Relaxed structures from a DFT study of these cases:
- a 2-atom Al cluster on Cu(100)
- a single Al adatom on Cu(100)
- a 3-atom Al cluster on Cu(100)
- a 4-atom Al cluster on Cu(100)
- a 5-atom Al cluster on Cu(100)
- a 6-atom Al cluster on Cu(100)

They can include metastable forms and reference structures, such as a clean host or a free molecule. Learned potentials proposed many of the starting structures, and made any amorphous part.

A slab (Al5Cu80), relaxed in RPBE with the first 32 atoms held:
85
Lattice="10.3891 0 0 0 10.3891 0 0 0 26.409" pbc="T T F"
Cu 0 0 2.063
Cu 2.598 0 2.063
Cu 5.194 0 2.063
Cu 7.792 0 2.063
Cu 0 2.598 2.063
Cu 2.598 2.598 2.063
Cu 5.194 2.598 2.063
Cu 7.792 2.598 2.063
Cu 0 5.194 2.063
Cu 2.598 5.194 2.063
Cu 5.194 5.194 2.063
Cu 7.792 5.194 2.063
Cu 0 7.792 2.063
Cu 2.598 7.792 2.063
Cu 5.194 7.792 2.063
Cu 7.792 7.792 2.063
Cu 1.299 1.299 3.9
Cu 3.896 1.299 3.9
Cu 6.493 1.299 3.9
Cu 9.091 1.299 3.9
Cu 1.299 3.896 3.9
Cu 3.896 3.896 3.9
Cu 6.493 3.896 3.9
Cu 9.091 3.896 3.9
Cu 1.299 6.493 3.9
Cu 3.896 6.493 3.9
Cu 6.493 6.493 3.9
Cu 9.091 6.493 3.9
Cu 1.299 9.091 3.9
Cu 3.896 9.091 3.9
Cu 6.493 9.091 3.9
Cu 9.091 9.091 3.9
Cu 10.386 0.004 5.744
Cu 2.596 2.597 5.748
Cu 5.2 2.593 5.726
Cu 7.786 2.587 5.734
Cu 0.001 5.194 5.746
Cu 2.607 5.2 5.731
Cu 5.193 5.199 5.739
Cu 7.782 5.203 5.729
Cu 0 7.795 5.736
Cu 2.599 7.791 5.741
Cu 5.191 7.789 5.737
Cu 7.787 7.798 5.734
Cu 2.606 10.384 5.732
Cu 5.197 10.385 5.739
Cu 7.787 10.387 5.741
Cu 0.007 2.6 5.758
Cu 9.058 3.898 7.546
Cu 1.314 1.279 7.579
Cu 3.897 1.293 7.575
Cu 6.501 1.298 7.583
Cu 9.082 1.287 7.591
Cu 1.331 3.923 7.586
Cu 3.905 3.886 7.571
Cu 6.495 3.892 7.573
Cu 1.301 6.497 7.579
Cu 3.883 6.491 7.589
Cu 6.495 6.493 7.575
Cu 9.081 6.511 7.564
Cu 1.297 9.091 7.578
Cu 3.887 9.089 7.58
Cu 6.494 9.089 7.582
Cu 9.096 9.096 7.586
Cu 0.016 2.626 9.265
Cu 5.193 0.004 9.36
Cu 5.198 2.595 9.357
Cu 2.688 5.176 9.437
Cu 5.212 5.189 9.355
Cu 7.746 5.215 9.406
Cu 10.314 5.24 9.372
Cu 2.61 7.816 9.413
Cu 5.191 7.789 9.355
Cu 7.788 7.793 9.362
Cu 10.363 7.809 9.418
Cu 2.633 10.362 9.414
Cu 7.761 10.359 9.419
Cu 2.697 2.571 9.454
Cu 7.701 2.598 9.459
Cu 0.006 10.314 9.456
Al 1.362 1.22 11.132
Al 9.054 1.252 11.112
Al 9.036 3.949 11.122
Al 1.299 6.528 11.069
Al 1.383 3.868 11.178

A slab (Al5Cu80), relaxed in PBEsol with the first 32 atoms held:
85
Lattice="10.08 0 0 0 10.08 0 0 0 25.623" pbc="T T F"
Cu 0 0 2.002
Cu 2.52 0 2.002
Cu 5.04 0 2.002
Cu 7.56 0 2.002
Cu 0 2.52 2.002
Cu 2.52 2.52 2.002
Cu 5.04 2.52 2.002
Cu 7.56 2.52 2.002
Cu 0 5.04 2.002
Cu 2.52 5.04 2.002
Cu 5.04 5.04 2.002
Cu 7.56 5.04 2.002
Cu 0 7.56 2.002
Cu 2.52 7.56 2.002
Cu 5.04 7.56 2.002
Cu 7.56 7.56 2.002
Cu 1.26 1.26 3.783
Cu 3.78 1.26 3.783
Cu 6.3 1.26 3.783
Cu 8.82 1.26 3.783
Cu 1.26 3.78 3.783
Cu 3.78 3.78 3.783
Cu 6.3 3.78 3.783
Cu 8.82 3.78 3.783
Cu 1.26 6.3 3.783
Cu 3.78 6.3 3.783
Cu 6.3 6.3 3.783
Cu 8.82 6.3 3.783
Cu 1.26 8.82 3.783
Cu 3.78 8.82 3.783
Cu 6.3 8.82 3.783
Cu 8.82 8.82 3.783
Cu 7.557 0 5.57
Cu 10.077 0.007 5.573
Cu 0.006 2.523 5.589
Cu 2.518 2.52 5.579
Cu 5.045 2.518 5.558
Cu 7.557 2.512 5.566
Cu 0.002 5.037 5.578
Cu 2.527 5.042 5.564
Cu 5.038 5.042 5.57
Cu 7.553 5.046 5.562
Cu 0 7.561 5.565
Cu 2.521 7.557 5.57
Cu 5.037 7.556 5.563
Cu 7.556 7.564 5.564
Cu 2.526 10.077 5.562
Cu 5.043 10.079 5.567
Cu 3.784 1.257 7.349
Cu 8.793 3.78 7.334
Cu 6.298 6.301 7.349
Cu 8.812 6.315 7.341
Cu 1.258 8.821 7.347
Cu 3.777 8.817 7.345
Cu 1.273 1.244 7.361
Cu 6.305 1.261 7.358
Cu 8.814 1.253 7.373
Cu 1.289 3.802 7.371
Cu 3.788 3.771 7.351
Cu 6.3 3.776 7.351
Cu 1.262 6.303 7.356
Cu 3.77 6.296 7.363
Cu 6.298 8.818 7.354
Cu 8.821 8.827 7.353
Cu 0.017 2.543 9.027
Cu 5.039 0.004 9.089
Cu 5.043 2.518 9.094
Cu 5.054 5.034 9.09
Cu 7.515 5.068 9.12
Cu 10.019 5.082 9.106
Cu 2.533 7.588 9.126
Cu 5.036 7.558 9.083
Cu 7.557 7.562 9.092
Cu 10.05 7.583 9.127
Cu 2.562 10.046 9.119
Cu 7.526 10.048 9.13
Cu 2.61 2.492 9.175
Cu 7.479 2.523 9.18
Cu 2.599 5.031 9.161
Cu 0.004 10.011 9.171
Al 1.353 1.133 10.844
Al 8.763 1.189 10.824
Al 8.746 3.861 10.836
Al 1.254 6.374 10.778
Al 1.371 3.749 10.901

A slab (Al5Cu80), relaxed in RPBE with the first 32 atoms held:
85
Lattice="10.3891 0 0 0 10.3891 0 0 0 26.409" pbc="T T F"
Cu 0 0 2.063
Cu 2.598 0 2.063
Cu 5.194 0 2.063
Cu 7.792 0 2.063
Cu 0 2.598 2.063
Cu 2.598 2.598 2.063
Cu 5.194 2.598 2.063
Cu 7.792 2.598 2.063
Cu 0 5.194 2.063
Cu 2.598 5.194 2.063
Cu 5.194 5.194 2.063
Cu 7.792 5.194 2.063
Cu 0 7.792 2.063
Cu 2.598 7.792 2.063
Cu 5.194 7.792 2.063
Cu 7.792 7.792 2.063
Cu 1.299 1.299 3.9
Cu 3.896 1.299 3.9
Cu 6.493 1.299 3.9
Cu 9.091 1.299 3.9
Cu 1.299 3.896 3.9
Cu 3.896 3.896 3.9
Cu 6.493 3.896 3.9
Cu 9.091 3.896 3.9
Cu 1.299 6.493 3.9
Cu 3.896 6.493 3.9
Cu 6.493 6.493 3.9
Cu 9.091 6.493 3.9
Cu 1.299 9.091 3.9
Cu 3.896 9.091 3.9
Cu 6.493 9.091 3.9
Cu 9.091 9.091 3.9
Cu 2.599 0.001 5.742
Cu 5.195 0.003 5.744
Cu 7.791 0.001 5.742
Cu 0 2.598 5.732
Cu 2.6 2.598 5.743
Cu 5.195 2.598 5.739
Cu 7.789 2.598 5.743
Cu 0 5.202 5.729
Cu 2.599 5.194 5.742
Cu 5.195 5.192 5.744
Cu 7.791 5.194 5.742
Cu 0 7.792 5.746
Cu 2.591 7.792 5.729
Cu 5.195 7.792 5.732
Cu 7.799 7.792 5.729
Cu 0 10.382 5.729
Cu 1.306 1.301 7.574
Cu 3.898 1.301 7.59
Cu 6.491 1.301 7.59
Cu 9.083 1.301 7.574
Cu 1.306 3.894 7.574
Cu 3.899 3.893 7.59
Cu 6.491 3.894 7.59
Cu 9.083 3.894 7.574
Cu 1.306 6.486 7.581
Cu 3.898 6.486 7.574
Cu 6.491 6.486 7.574
Cu 9.083 6.486 7.581
Cu 1.306 9.098 7.581
Cu 3.898 9.098 7.574
Cu 6.491 9.098 7.574
Cu 9.083 9.098 7.581
Cu 0 2.597 9.347
Cu 0 7.792 9.342
Cu 5.195 7.792 9.347
Cu 0 0.007 9.352
Cu 5.195 2.597 9.379
Cu 0 5.187 9.352
Cu 2.569 5.223 9.408
Cu 7.82 5.223 9.409
Cu 2.605 7.792 9.352
Cu 7.785 7.792 9.352
Cu 2.569 10.361 9.408
Cu 7.82 10.361 9.408
Cu 2.508 2.597 9.453
Cu 7.882 2.597 9.453
Cu 5.195 5.284 9.454
Cu 5.195 10.299 9.453
Al 3.8 1.203 11.142
Al 6.589 1.203 11.141
Al 3.801 3.991 11.142
Al 6.588 3.991 11.141
Al 5.196 2.597 12.957

A slab (Al5Cu80), relaxed in PBEsol with the first 32 atoms held:
85
Lattice="10.08 0 0 0 10.08 0 0 0 25.623" pbc="T T F"
Cu 0 0 2.002
Cu 2.52 0 2.002
Cu 5.04 0 2.002
Cu 7.56 0 2.002
Cu 0 2.52 2.002
Cu 2.52 2.52 2.002
Cu 5.04 2.52 2.002
Cu 7.56 2.52 2.002
Cu 0 5.04 2.002
Cu 2.52 5.04 2.002
Cu 5.04 5.04 2.002
Cu 7.56 5.04 2.002
Cu 0 7.56 2.002
Cu 2.52 7.56 2.002
Cu 5.04 7.56 2.002
Cu 7.56 7.56 2.002
Cu 1.26 1.26 3.783
Cu 3.78 1.26 3.783
Cu 6.3 1.26 3.783
Cu 8.82 1.26 3.783
Cu 1.26 3.78 3.783
Cu 3.78 3.78 3.783
Cu 6.3 3.78 3.783
Cu 8.82 3.78 3.783
Cu 1.26 6.3 3.783
Cu 3.78 6.3 3.783
Cu 6.3 6.3 3.783
Cu 8.82 6.3 3.783
Cu 1.26 8.82 3.783
Cu 3.78 8.82 3.783
Cu 6.3 8.82 3.783
Cu 8.82 8.82 3.783
Cu 2.523 0.002 5.573
Cu 5.04 0.005 5.575
Cu 7.558 0.002 5.572
Cu 0 2.52 5.561
Cu 2.525 2.52 5.574
Cu 5.04 2.52 5.571
Cu 7.556 2.52 5.574
Cu 0 5.045 5.559
Cu 2.523 5.038 5.573
Cu 5.04 5.036 5.575
Cu 7.558 5.038 5.573
Cu 0 7.56 5.57
Cu 2.515 7.56 5.559
Cu 5.04 7.56 5.561
Cu 7.565 7.56 5.559
Cu 0 10.075 5.559
Cu 1.263 1.262 7.347
Cu 8.817 1.262 7.347
Cu 1.263 3.778 7.347
Cu 8.817 3.778 7.347
Cu 3.783 6.297 7.347
Cu 6.298 6.297 7.347
Cu 3.783 8.823 7.347
Cu 6.298 8.823 7.347
Cu 3.783 1.263 7.373
Cu 6.297 1.263 7.373
Cu 3.783 3.777 7.373
Cu 6.297 3.777 7.373
Cu 1.264 6.297 7.351
Cu 8.817 6.297 7.351
Cu 1.264 8.824 7.351
Cu 8.817 8.824 7.351
Cu 0 0.008 9.084
Cu 0 2.52 9.084
Cu 5.04 2.52 9.13
Cu 0 5.032 9.084
Cu 2.487 5.074 9.116
Cu 7.594 5.074 9.116
Cu 0 7.56 9.069
Cu 2.528 7.56 9.084
Cu 5.04 7.56 9.084
Cu 7.553 7.56 9.084
Cu 2.487 10.047 9.116
Cu 7.594 10.047 9.116
Cu 2.435 2.52 9.169
Cu 7.645 2.52 9.169
Cu 5.04 5.125 9.169
Cu 5.04 9.995 9.169
Al 3.662 1.142 10.841
Al 6.418 1.142 10.841
Al 3.662 3.898 10.841
Al 6.418 3.897 10.841
Al 5.04 2.52 12.623

A slab (Al6Cu80), relaxed in r2SCAN+rVV10 with the first 32 atoms held:
86
Lattice="10.0709 0 0 0 10.0709 0 0 0 25.6" pbc="T T F"
Cu 0 0 2
Cu 2.518 0 2
Cu 5.035 0 2
Cu 7.553 0 2
Cu 0 2.518 2
Cu 2.518 2.518 2
Cu 5.035 2.518 2
Cu 7.553 2.518 2
Cu 0 5.035 2
Cu 2.518 5.035 2
Cu 5.035 5.035 2
Cu 7.553 5.035 2
Cu 0 7.553 2
Cu 2.518 7.553 2
Cu 5.035 7.553 2
Cu 7.553 7.553 2
Cu 1.259 1.259 3.78
Cu 3.777 1.259 3.78
Cu 6.294 1.259 3.78
Cu 8.812 1.259 3.78
Cu 1.259 3.777 3.78
Cu 3.777 3.777 3.78
Cu 6.294 3.777 3.78
Cu 8.812 3.777 3.78
Cu 1.259 6.294 3.78
Cu 3.777 6.294 3.78
Cu 6.294 6.294 3.78
Cu 8.812 6.294 3.78
Cu 1.259 8.812 3.78
Cu 3.777 8.812 3.78
Cu 6.294 8.812 3.78
Cu 8.812 8.812 3.78
Cu 2.516 0.002 5.566
Cu 7.555 0.002 5.566
Cu 0 2.523 5.557
Cu 2.516 2.516 5.566
Cu 5.035 2.521 5.566
Cu 7.555 2.516 5.566
Cu 0 5.038 5.565
Cu 2.511 5.028 5.564
Cu 5.035 5.038 5.589
Cu 7.56 5.029 5.564
Cu 0 7.551 5.565
Cu 2.511 7.56 5.563
Cu 5.036 7.55 5.588
Cu 7.56 7.56 5.563
Cu 0 10.066 5.557
Cu 5.035 10.068 5.566
Cu 1.256 1.259 7.339
Cu 8.815 1.259 7.339
Cu 3.735 6.294 7.342
Cu 6.337 6.295 7.342
Cu 3.781 1.259 7.353
Cu 6.29 1.259 7.353
Cu 1.26 3.778 7.351
Cu 3.77 3.764 7.361
Cu 6.301 3.764 7.361
Cu 8.811 3.779 7.351
Cu 1.258 6.294 7.362
Cu 8.814 6.295 7.362
Cu 1.26 8.81 7.351
Cu 3.77 8.825 7.361
Cu 6.301 8.825 7.361
Cu 8.811 8.81 7.351
Cu 5.035 5.059 9.048
Cu 5.036 7.53 9.048
Cu 2.481 0.029 9.124
Cu 7.59 0.03 9.124
Cu 0 2.519 9.088
Cu 2.48 2.488 9.124
Cu 7.59 2.489 9.125
Cu 0 5.037 9.099
Cu 0 7.551 9.099
Cu 0 10.069 9.088
Cu 5.036 0.044 9.159
Cu 5.035 2.474 9.159
Cu 2.444 5.019 9.178
Cu 7.627 5.02 9.178
Cu 2.444 7.569 9.178
Cu 7.628 7.57 9.178
Al 3.704 3.671 10.855
Al 6.364 3.674 10.855
Al 3.666 6.293 10.923
Al 6.409 6.295 10.924
Al 3.706 8.915 10.855
Al 6.365 8.917 10.855

A slab (Al6Cu80), relaxed in r2SCAN+rVV10 with the first 32 atoms held:
86
Lattice="10.0709 0 0 0 10.0709 0 0 0 25.6" pbc="T T F"
Cu 0 0 2
Cu 2.518 0 2
Cu 5.035 0 2
Cu 7.553 0 2
Cu 0 2.518 2
Cu 2.518 2.518 2
Cu 5.035 2.518 2
Cu 7.553 2.518 2
Cu 0 5.035 2
Cu 2.518 5.035 2
Cu 5.035 5.035 2
Cu 7.553 5.035 2
Cu 0 7.553 2
Cu 2.518 7.553 2
Cu 5.035 7.553 2
Cu 7.553 7.553 2
Cu 1.259 1.259 3.78
Cu 3.777 1.259 3.78
Cu 6.294 1.259 3.78
Cu 8.812 1.259 3.78
Cu 1.259 3.777 3.78
Cu 3.777 3.777 3.78
Cu 6.294 3.777 3.78
Cu 8.812 3.777 3.78
Cu 1.259 6.294 3.78
Cu 3.777 6.294 3.78
Cu 6.294 6.294 3.78
Cu 8.812 6.294 3.78
Cu 1.259 8.812 3.78
Cu 3.777 8.812 3.78
Cu 6.294 8.812 3.78
Cu 8.812 8.812 3.78
Cu 5.03 0 5.554
Cu -0.001 2.525 5.565
Cu 2.522 2.514 5.554
Cu 5.037 2.523 5.574
Cu 7.55 2.526 5.569
Cu 2.52 5.035 5.554
Cu 5.034 5.031 5.567
Cu 7.559 5.042 5.575
Cu 10.063 5.04 5.58
Cu 5.039 7.55 5.571
Cu 7.556 7.549 5.578
Cu 10.066 7.548 5.574
Cu 2.516 7.558 5.562
Cu 0.004 10.066 5.562
Cu 2.515 10.064 5.566
Cu 7.556 10.068 5.562
Cu 1.259 1.265 7.338
Cu 3.775 1.252 7.347
Cu 6.297 1.262 7.336
Cu 8.813 1.267 7.329
Cu 1.258 3.776 7.34
Cu 3.779 3.777 7.345
Cu 1.259 6.286 7.347
Cu 3.778 6.29 7.344
Cu 6.294 8.818 7.343
Cu 6.301 3.788 7.373
Cu 8.805 3.786 7.372
Cu 6.291 6.282 7.361
Cu 8.813 6.302 7.403
Cu 1.251 8.806 7.361
Cu 3.782 8.806 7.35
Cu 8.812 8.807 7.363
Cu 0.029 0.043 9.102
Cu 2.524 -0.001 9.08
Cu 7.532 0.04 9.117
Cu 0.03 2.498 9.116
Cu 2.511 2.523 9.086
Cu 4.996 2.475 9.107
Cu 7.556 2.459 9.147
Cu 2.519 5.034 9.087
Cu 2.533 7.544 9.091
Cu 4.991 7.567 9.13
Cu 5.041 10.064 9.091
Cu 0.087 5.008 9.18
Cu 4.956 5.035 9.17
Cu 7.558 5.048 9.167
Cu 0.08 7.543 9.163
Cu 7.482 7.609 9.156
Al 6.163 3.628 10.835
Al 8.846 8.932 10.764
Al 8.927 3.627 10.876
Al 8.963 6.31 10.928
Al 6.171 6.396 10.893
Al 7.499 4.954 12.647

A slab (Al6Cu80), relaxed in r2SCAN+rVV10 with the first 32 atoms held:
86
Lattice="10.0709 0 0 0 10.0709 0 0 0 25.6" pbc="T T F"
Cu 0 0 2
Cu 2.518 0 2
Cu 5.035 0 2
Cu 7.553 0 2
Cu 0 2.518 2
Cu 2.518 2.518 2
Cu 5.035 2.518 2
Cu 7.553 2.518 2
Cu 0 5.035 2
Cu 2.518 5.035 2
Cu 5.035 5.035 2
Cu 7.553 5.035 2
Cu 0 7.553 2
Cu 2.518 7.553 2
Cu 5.035 7.553 2
Cu 7.553 7.553 2
Cu 1.259 1.259 3.78
Cu 3.777 1.259 3.78
Cu 6.294 1.259 3.78
Cu 8.812 1.259 3.78
Cu 1.259 3.777 3.78
Cu 3.777 3.777 3.78
Cu 6.294 3.777 3.78
Cu 8.812 3.777 3.78
Cu 1.259 6.294 3.78
Cu 3.777 6.294 3.78
Cu 6.294 6.294 3.78
Cu 8.812 6.294 3.78
Cu 1.259 8.812 3.78
Cu 3.777 8.812 3.78
Cu 6.294 8.812 3.78
Cu 8.812 8.812 3.78
Cu 0.006 0.009 5.571
Cu 2.514 0.004 5.584
Cu 7.553 -0.001 5.574
Cu 0.002 2.515 5.564
Cu 2.509 2.512 5.571
Cu 5.03 2.514 5.561
Cu 7.551 2.515 5.571
Cu 0.003 5.038 5.571
Cu 2.519 5.036 5.574
Cu 5.03 5.036 5.557
Cu 7.558 5.031 5.564
Cu 0.004 7.559 5.561
Cu 2.528 7.558 5.559
Cu 5.037 7.551 5.573
Cu 7.552 7.558 5.557
Cu 5.031 10.061 5.559
Cu 6.288 1.249 7.345
Cu 3.763 3.77 7.344
Cu 6.283 3.767 7.34
Cu 8.823 3.766 7.341
Cu 1.268 6.301 7.345
Cu 6.3 6.289 7.334
Cu 8.822 6.306 7.34
Cu 8.819 8.826 7.344
Cu 1.241 1.276 7.393
Cu 3.766 1.255 7.357
Cu 8.811 1.262 7.371
Cu 1.256 3.777 7.371
Cu 3.784 6.294 7.36
Cu 1.263 8.822 7.356
Cu 3.785 8.803 7.374
Cu 6.295 8.804 7.36
Cu 5.024 2.499 9.09
Cu 5.005 4.994 9.117
Cu 7.571 5.018 9.055
Cu 2.542 5.075 9.133
Cu 0.018 7.565 9.089
Cu 2.524 7.555 9.105
Cu 7.594 7.583 9.117
Cu 2.544 10.044 9.138
Cu 7.514 10.047 9.133
Cu 5.034 10.065 9.105
Cu 2.584 2.536 9.18
Cu 7.463 2.512 9.159
Cu 10.027 2.561 9.158
Cu 0.006 5.125 9.159
Cu 5.051 7.537 9.159
Cu 10.053 10.004 9.18
Al 1.346 1.172 10.844
Al 6.4 6.188 10.759
Al 8.671 1.175 10.864
Al 1.342 3.917 10.864
Al 8.621 3.968 10.924
Al 10.036 2.553 12.627

A slab (Al6Cu80), relaxed in RPBE with the first 32 atoms held:
86
Lattice="10.3891 0 0 0 10.3891 0 0 0 26.409" pbc="T T F"
Cu 0 0 2.063
Cu 2.598 0 2.063
Cu 5.194 0 2.063
Cu 7.792 0 2.063
Cu 0 2.598 2.063
Cu 2.598 2.598 2.063
Cu 5.194 2.598 2.063
Cu 7.792 2.598 2.063
Cu 0 5.194 2.063
Cu 2.598 5.194 2.063
Cu 5.194 5.194 2.063
Cu 7.792 5.194 2.063
Cu 0 7.792 2.063
Cu 2.598 7.792 2.063
Cu 5.194 7.792 2.063
Cu 7.792 7.792 2.063
Cu 1.299 1.299 3.9
Cu 3.896 1.299 3.9
Cu 6.493 1.299 3.9
Cu 9.091 1.299 3.9
Cu 1.299 3.896 3.9
Cu 3.896 3.896 3.9
Cu 6.493 3.896 3.9
Cu 9.091 3.896 3.9
Cu 1.299 6.493 3.9
Cu 3.896 6.493 3.9
Cu 6.493 6.493 3.9
Cu 9.091 6.493 3.9
Cu 1.299 9.091 3.9
Cu 3.896 9.091 3.9
Cu 6.493 9.091 3.9
Cu 9.091 9.091 3.9
Cu 2.594 0.005 5.738
Cu 5.195 0.001 5.74
Cu 7.795 0.005 5.738
Cu 0 2.599 5.733
Cu 2.594 2.593 5.738
Cu 5.195 2.597 5.74
Cu 7.795 2.593 5.738
Cu 0 5.194 5.736
Cu 2.587 5.185 5.732
Cu 7.802 5.185 5.732
Cu 0 7.792 5.736
Cu 2.587 7.802 5.731
Cu 7.802 7.802 5.731
Cu 0 10.387 5.733
Cu 5.195 5.196 5.757
Cu 5.195 7.791 5.756
Cu 3.845 6.493 7.55
Cu 6.545 6.493 7.55
Cu 1.303 1.299 7.576
Cu 3.9 1.299 7.589
Cu 6.489 1.299 7.589
Cu 9.086 1.299 7.576
Cu 1.303 3.897 7.578
Cu 3.887 3.878 7.58
Cu 6.503 3.878 7.58
Cu 9.087 3.897 7.578
Cu 1.297 6.493 7.582
Cu 9.093 6.493 7.582
Cu 1.303 9.09 7.578
Cu 3.887 9.108 7.58
Cu 6.503 9.108 7.58
Cu 9.086 9.09 7.578
Cu 5.195 5.226 9.283
Cu 5.195 7.761 9.283
Cu 2.563 0.023 9.415
Cu 5.195 0.045 9.445
Cu 7.826 0.023 9.416
Cu 0 2.6 9.356
Cu 2.563 2.575 9.416
Cu 5.195 2.553 9.445
Cu 7.827 2.575 9.416
Cu 0 5.197 9.361
Cu 0 7.79 9.361
Cu 0 10.387 9.356
Cu 2.514 5.186 9.457
Cu 7.875 5.186 9.457
Cu 2.514 7.801 9.456
Cu 7.875 7.801 9.457
Al 3.845 3.835 11.136
Al 6.545 3.834 11.136
Al 3.845 9.152 11.136
Al 6.544 9.152 11.136
Al 3.808 6.494 11.202
Al 6.581 6.493 11.201

A slab (Al6Cu80), relaxed in PBEsol with the first 32 atoms held:
86
Lattice="10.08 0 0 0 10.08 0 0 0 25.623" pbc="T T F"
Cu 0 0 2.002
Cu 2.52 0 2.002
Cu 5.04 0 2.002
Cu 7.56 0 2.002
Cu 0 2.52 2.002
Cu 2.52 2.52 2.002
Cu 5.04 2.52 2.002
Cu 7.56 2.52 2.002
Cu 0 5.04 2.002
Cu 2.52 5.04 2.002
Cu 5.04 5.04 2.002
Cu 7.56 5.04 2.002
Cu 0 7.56 2.002
Cu 2.52 7.56 2.002
Cu 5.04 7.56 2.002
Cu 7.56 7.56 2.002
Cu 1.26 1.26 3.783
Cu 3.78 1.26 3.783
Cu 6.3 1.26 3.783
Cu 8.82 1.26 3.783
Cu 1.26 3.78 3.783
Cu 3.78 3.78 3.783
Cu 6.3 3.78 3.783
Cu 8.82 3.78 3.783
Cu 1.26 6.3 3.783
Cu 3.78 6.3 3.783
Cu 6.3 6.3 3.783
Cu 8.82 6.3 3.783
Cu 1.26 8.82 3.783
Cu 3.78 8.82 3.783
Cu 6.3 8.82 3.783
Cu 8.82 8.82 3.783
Cu 2.519 0.002 5.567
Cu 7.561 0.002 5.567
Cu 0 2.525 5.559
Cu 2.519 2.518 5.567
Cu 5.04 2.523 5.569
Cu 7.561 2.519 5.567
Cu 0 5.042 5.567
Cu 2.514 5.033 5.565
Cu 5.04 5.043 5.589
Cu 7.566 5.033 5.565
Cu 0 7.557 5.567
Cu 2.514 7.567 5.565
Cu 5.04 7.557 5.589
Cu 7.566 7.567 5.565
Cu 0 10.075 5.559
Cu 5.04 10.077 5.569
Cu 1.257 1.26 7.339
Cu 8.823 1.26 7.339
Cu 3.738 6.3 7.343
Cu 6.342 6.3 7.343
Cu 3.783 1.26 7.353
Cu 6.297 1.26 7.353
Cu 1.261 3.782 7.352
Cu 3.773 3.768 7.362
Cu 6.307 3.768 7.362
Cu 8.819 3.783 7.352
Cu 1.259 6.3 7.362
Cu 8.822 6.3 7.362
Cu 1.262 8.817 7.352
Cu 3.773 8.832 7.362
Cu 6.307 8.832 7.362
Cu 8.819 8.818 7.352
Cu 5.04 5.062 9.046
Cu 5.04 7.538 9.046
Cu 2.48 0.029 9.121
Cu 7.6 0.03 9.121
Cu 0 2.522 9.085
Cu 2.48 2.49 9.121
Cu 7.599 2.491 9.122
Cu 0 5.041 9.097
Cu 0 7.558 9.097
Cu 0 10.078 9.085
Cu 5.04 0.045 9.156
Cu 5.04 2.475 9.156
Cu 2.445 5.025 9.177
Cu 7.636 5.026 9.177
Cu 2.445 7.575 9.177
Cu 7.636 7.575 9.177
Al 3.703 3.669 10.848
Al 6.375 3.671 10.848
Al 3.704 8.93 10.848
Al 6.376 8.931 10.848
Al 3.67 6.3 10.917
Al 6.412 6.301 10.917

A slab (Al6Cu80), relaxed in RPBE with the first 32 atoms held:
86
Lattice="10.3891 0 0 0 10.3891 0 0 0 26.409" pbc="T T F"
Cu 0 0 2.063
Cu 2.598 0 2.063
Cu 5.194 0 2.063
Cu 7.792 0 2.063
Cu 0 2.598 2.063
Cu 2.598 2.598 2.063
Cu 5.194 2.598 2.063
Cu 7.792 2.598 2.063
Cu 0 5.194 2.063
Cu 2.598 5.194 2.063
Cu 5.194 5.194 2.063
Cu 7.792 5.194 2.063
Cu 0 7.792 2.063
Cu 2.598 7.792 2.063
Cu 5.194 7.792 2.063
Cu 7.792 7.792 2.063
Cu 1.299 1.299 3.9
Cu 3.896 1.299 3.9
Cu 6.493 1.299 3.9
Cu 9.091 1.299 3.9
Cu 1.299 3.896 3.9
Cu 3.896 3.896 3.9
Cu 6.493 3.896 3.9
Cu 9.091 3.896 3.9
Cu 1.299 6.493 3.9
Cu 3.896 6.493 3.9
Cu 6.493 6.493 3.9
Cu 9.091 6.493 3.9
Cu 1.299 9.091 3.9
Cu 3.896 9.091 3.9
Cu 6.493 9.091 3.9
Cu 9.091 9.091 3.9
Cu 5.189 0.002 5.726
Cu 7.795 -0.001 5.735
Cu 0.001 2.602 5.738
Cu 2.6 2.592 5.729
Cu 5.196 2.601 5.745
Cu 7.79 2.603 5.742
Cu 2.601 5.192 5.726
Cu 5.192 5.189 5.736
Cu 7.798 5.201 5.745
Cu 10.384 5.199 5.749
Cu 2.595 7.798 5.732
Cu 5.197 7.791 5.74
Cu 7.794 7.79 5.747
Cu 10.387 7.788 5.744
Cu 0.004 10.386 5.734
Cu 2.594 10.384 5.742
Cu 1.291 1.304 7.572
Cu 3.899 1.296 7.575
Cu 6.498 1.304 7.569
Cu 9.091 1.306 7.563
Cu 1.293 3.894 7.567
Cu 3.905 3.896 7.572
Cu 6.502 3.906 7.593
Cu 9.086 3.904 7.592
Cu 1.298 6.483 7.568
Cu 3.903 6.489 7.568
Cu 6.486 6.482 7.574
Cu 9.093 6.503 7.618
Cu 1.286 9.085 7.588
Cu 3.903 9.083 7.576
Cu 6.491 9.098 7.567
Cu 9.09 9.084 7.585
Cu 2.602 0 9.346
Cu 2.592 2.603 9.349
Cu 2.601 5.192 9.344
Cu 0.026 0.037 9.388
Cu 7.771 0.035 9.402
Cu 7.797 2.535 9.434
Cu 0.029 2.579 9.406
Cu 5.159 2.558 9.399
Cu 7.798 5.212 9.41
Cu 0.09 7.771 9.437
Cu 2.614 7.782 9.35
Cu 5.148 7.803 9.413
Cu 7.709 7.847 9.419
Cu 5.198 10.383 9.353
Cu 0.096 5.17 9.461
Cu 5.11 5.197 9.45
Al 9.118 9.175 11.05
Al 6.382 3.777 11.122
Al 9.191 3.775 11.164
Al 9.222 6.506 11.208
Al 6.391 6.584 11.178
Al 7.737 5.125 12.97
